Relaxed point defects in K2ZnO2 (Ibam)

Each is one defect in a periodic cell, named by the atoms that it adds and removes. Nearby atoms may have rearranged, and its site needn't be the most stable one. Unless it was free, the lattice is the bulk crystal's, which may come from another functional.

One K vacancy (K47O48Zn24, charge -1), relaxed in r2SCAN:
119
Lattice="8.93 -5.2185 -8.0577 -8.93 -5.2185 -8.0577 5.9533 10.437 -5.3718" pbc="T T T"
Zn 5.929 0.015 -20.154
K 8.087 1.601 -18.875
K 3.777 -1.59 -18.79
O 4.836 1.001 -18.805
Zn 5.97 -0.028 -17.474
Zn 2.959 -5.318 -17.417
K 3.796 1.607 -16.221
K 9.732 1.627 -16.163
O 1.792 -4.331 -16.129
K 2.147 -1.679 -16.106
O 4.805 -0.977 -16.147
O 1.115 0.974 -16.138
O 7.045 0.999 -16.14
K 5.088 -3.637 -16.036
Zn 2.869 -5.352 -14.786
Zn 0.024 -0.011 -14.777
Zn 5.895 0.034 -14.795
K -0.588 -6.82 -13.872
O 4.033 -4.193 -13.471
O 6.985 -1.04 -13.536
O -1.081 1.007 -13.452
K 8.084 1.558 -13.459
K 5.155 3.638 -13.472
O -1.847 -4.279 -13.448
K 0.849 -3.646 -13.432
K -2.115 -1.623 -13.43
K 3.805 -1.558 -13.407
O 1.108 -0.999 -13.418
O 10.767 0.942 -13.399
O 4.914 1.01 -13.374
K 2.213 1.604 -13.443
K -0.817 3.635 -13.394
K 11.077 3.568 -13.427
O 1.838 4.244 -13.43
O 7.844 4.189 -13.435
O 13.768 4.211 -13.443
O 1.957 -6.244 -13.296
K 6.747 -3.622 -13.349
Zn -2.93 -5.285 -12.101
Zn 3.052 -5.151 -12.051
Zn 6.07 -0.139 -12.053
Zn 0.006 0.038 -12.087
Zn 2.96 5.217 -12.089
Zn 8.923 5.181 -12.077
K 0.768 -6.791 -10.865
O -4.038 -4.21 -10.763
K -0.82 -3.634 -10.752
K 2.146 -1.59 -10.757
O -1.087 -0.995 -10.753
O 4.784 -0.994 -10.768
K 9.775 1.493 -10.751
K 6.77 3.533 -10.751
O -1.883 4.216 -10.783
O 4.086 4.232 -10.752
K 5.14 6.809 -10.768
K 11.062 6.846 -10.758
K -5.138 -6.82 -10.732
O -1.894 -6.227 -10.694
O 4.165 -6.16 -10.709
O 1.879 -4.213 -10.71
O 7.901 -4.143 -10.731
K 5.239 -3.554 -10.678
K -3.779 -1.582 -10.729
O 7.137 0.884 -10.707
O -4.862 1.01 -10.698
O 1.114 1.003 -10.734
K -2.193 1.594 -10.677
K 3.848 1.568 -10.748
K 0.799 3.625 -10.688
O 10.023 4.162 -10.748
O 1.869 6.236 -10.75
O 7.818 6.172 -10.725
Zn -2.996 -5.186 -9.387
Zn 2.99 -5.225 -9.393
K 8.939 -1.817 -9.383
Zn 5.976 -0.117 -9.424
Zn 0.006 -0.002 -9.396
Zn 2.99 5.246 -9.408
Zn 8.941 5.163 -9.403
O -7.885 -4.166 -8.065
K 0.826 -3.644 -8.066
K 3.768 -1.584 -8.068
O -1.11 1.001 -8.061
O 4.86 1.011 -8.087
K 8.077 1.492 -8.056
O 1.877 4.227 -8.104
K 6.776 6.768 -8.08
O -1.868 -4.215 -8.047
O 4.058 -4.221 -8.018
K 6.707 -3.722 -8.02
K -5.204 -3.566 -8.044
K -2.144 -1.591 -8.049
O 6.839 -1.122 -7.979
O -4.781 -0.985 -8.011
O 1.078 -1.008 -8.039
K 2.171 1.609 -8.031
K 5.146 3.648 -8.048
O 7.861 4.163 -8.044
O 4.053 6.234 -8.044
K -0.762 3.635 -7.91
Zn -0.01 0.03 -6.705
Zn 5.859 0.004 -6.688
Zn 2.913 5.174 -6.705
K -3.796 -1.561 -5.378
K 2.12 -1.606 -5.376
O -1.095 -0.983 -5.35
O 1.113 1.008 -5.37
O 4.168 4.27 -5.418
K 5.177 6.808 -5.411
O 4.748 -0.961 -5.323
K 3.766 1.656 -5.314
K 0.582 3.608 -4.894
Zn 0.009 0.03 -4.018
Zn 3.061 5.229 -4.046
K -2.133 -1.58 -2.696
O 1.087 -1.027 -2.678
K 2.23 1.487 -2.665
O 2.101 4.096 -2.746
Zn -0.002 0.002 -1.34
